Relaxed structures: Fm-3m NbC(100) on P213 PdGa(100)

5 cells of NbC(100) on 2 of PdGa(100), with [031] along [011]; the film is strained by −2.3% and −2.3% in the plane and +0.7% along its normal. The learned potential PET-MAD placed the film on the substrate, for up to three pairs of terminations. DFT then relaxed up to 6 Å on each side of the interface, with the rest of the substrate held and the rest of the film rigid, and the same atoms of each slab alone.

The interface (30 C, 20 Ga, 30 Nb and 20 Pd atoms), relaxed in r2SCAN+rVV10:
100
Lattice="4.8894 4.8894 0 -4.8894 4.8894 0 0 0 38.4" pbc="T T F"
Ga 1.675 1.848 7.16
Pd -4.107 4.258 7.214
Pd 0.782 4.258 7.214
Ga 1.675 6.737 7.16
Ga -1.65 4.172 7.85
Ga 3.239 4.172 7.85
Pd -0.738 1.752 8.061
Pd -0.738 6.641 8.061
Ga 0.75 3.23 9.544
Ga 0.75 8.119 9.544
Pd -3.159 5.651 9.554
Pd 1.731 5.651 9.554
Ga -0.777 0.781 10.425
Ga -0.777 5.671 10.425
Pd -1.739 3.185 10.493
Pd 3.151 3.185 10.493
Pd -4.193 4.193 11.9
Pd 0.696 4.193 11.9
Ga 1.677 1.677 11.972
Ga 1.677 6.566 11.972
Ga 3.185 4.176 12.808
Pd -0.737 1.808 12.894
Ga -1.7 4.169 12.852
Pd -0.672 6.601 12.918
Pd -3.157 5.579 14.326
Ga 0.626 3.331 14.432
Pd 1.73 5.607 14.395
Ga 0.837 8.063 14.382
Pd -1.796 7.977 15.106
Ga -0.739 0.884 15.192
Ga -0.723 5.664 15.415
Pd -1.789 3.193 15.619
Ga 1.385 1.914 16.681
Pd 0.547 9.085 16.694
Ga 2.767 4.501 17.03
Ga 1.419 6.814 17.427
Pd 0.297 4.351 17.525
Ga -2.184 4.716 17.737
Pd -1.179 7.102 17.71
Pd -0.79 1.54 17.82
C -1.463 7.864 19.815
C -0.486 1.036 19.895
C 0.499 3.954 19.86
C -2.449 4.922 19.877
Nb 2.423 4.944 19.945
C 1.472 6.892 19.883
Nb 0.48 8.822 19.885
Nb 1.478 2.009 19.954
Nb -1.453 3.007 20.047
Nb -0.469 5.882 20.029
Nb -0.48 1.001 22.147
C 1.47 1.996 22.112
C 2.456 4.931 22.124
C 0.489 8.841 22.1
C -1.459 2.97 22.156
Nb 0.508 3.948 22.188
Nb -2.45 4.936 22.161
C -0.483 5.91 22.16
Nb 1.466 6.892 22.162
Nb -1.462 7.87 22.157
C -0.482 1.019 24.405
Nb 1.478 1.996 24.374
Nb -1.456 2.975 24.388
C 0.496 3.954 24.416
C -2.442 4.929 24.41
Nb 2.447 4.933 24.389
Nb -0.485 5.909 24.385
C 1.474 6.887 24.414
C -1.46 7.865 24.401
Nb 0.492 8.838 24.392
Nb -0.482 1.02 26.645
C 1.473 1.998 26.645
C -1.46 2.975 26.645
Nb 0.495 3.953 26.645
Nb -2.438 4.931 26.645
C 2.451 4.931 26.645
C -0.483 5.909 26.645
Nb 1.473 6.887 26.645
Nb -1.46 7.865 26.645
C 0.495 8.843 26.645
C -0.484 1.018 28.911
Nb 1.471 1.997 28.851
Nb -1.462 2.975 28.851
C 0.494 3.952 28.911
C -2.44 4.93 28.911
Nb 2.449 4.93 28.851
Nb -0.484 5.908 28.851
C 1.472 6.886 28.911
C -1.462 7.864 28.911
Nb 0.493 8.842 28.851
Nb -0.483 1.02 30.999
Nb 0.495 3.953 30.999
Nb -2.438 4.931 30.999
Nb 1.473 6.887 30.999
Nb -1.461 7.865 30.999
C 1.474 1.996 31.235
C -1.46 2.974 31.235
C 2.451 4.93 31.235
C -0.482 5.908 31.235
C 0.496 8.842 31.235

The strained slab of Fm-3m NbC(100) alone (30 C and 30 Nb atoms), relaxed in r2SCAN+rVV10:
60
Lattice="4.8894 4.8894 0 -4.8894 4.8894 0 0 0 25.6" pbc="T T F"
C -0.47 1.088 7.145
C 0.508 4.022 7.145
C -2.426 5 7.145
C 1.486 6.955 7.145
C -1.448 7.933 7.145
Nb 1.486 2.066 7.329
Nb -1.448 3.044 7.329
Nb 2.464 5 7.329
Nb -0.47 5.978 7.329
Nb 0.508 8.911 7.329
C 1.486 2.066 9.405
C -1.448 3.044 9.405
C 2.464 5 9.405
C -0.47 5.978 9.405
C 0.508 8.911 9.405
Nb -0.47 1.088 9.497
Nb 0.508 4.022 9.497
Nb -2.426 5 9.497
Nb 1.486 6.955 9.497
Nb -1.448 7.933 9.497
C -0.47 1.088 11.72
Nb 1.486 2.066 11.662
Nb -1.448 3.044 11.662
C 0.508 4.022 11.72
C -2.426 5 11.72
Nb 2.464 5 11.662
Nb -0.47 5.978 11.662
C 1.486 6.955 11.72
C -1.448 7.933 11.72
Nb 0.508 8.911 11.662
Nb -0.47 1.088 13.939
C 1.486 2.066 13.939
C -1.448 3.044 13.939
Nb 0.508 4.022 13.939
Nb -2.425 5 13.939
C 2.464 5 13.939
C -0.47 5.978 13.939
Nb 1.486 6.955 13.939
Nb -1.448 7.933 13.939
C 0.508 8.911 13.939
Nb 1.484 2.065 16.145
Nb -1.45 3.043 16.145
Nb 2.462 4.999 16.145
Nb -0.472 5.977 16.145
Nb 0.506 8.91 16.145
C -0.471 1.087 16.205
C 0.507 4.02 16.205
C -2.427 4.998 16.205
C 1.485 6.954 16.205
C -1.449 7.932 16.205
Nb -0.47 1.088 18.293
Nb 0.508 4.022 18.293
Nb -2.426 5 18.293
Nb 1.486 6.955 18.293
Nb -1.448 7.933 18.293
C 1.486 2.065 18.529
C -1.447 3.043 18.529
C 2.464 4.999 18.529
C -0.469 5.976 18.529
C 0.508 8.91 18.529
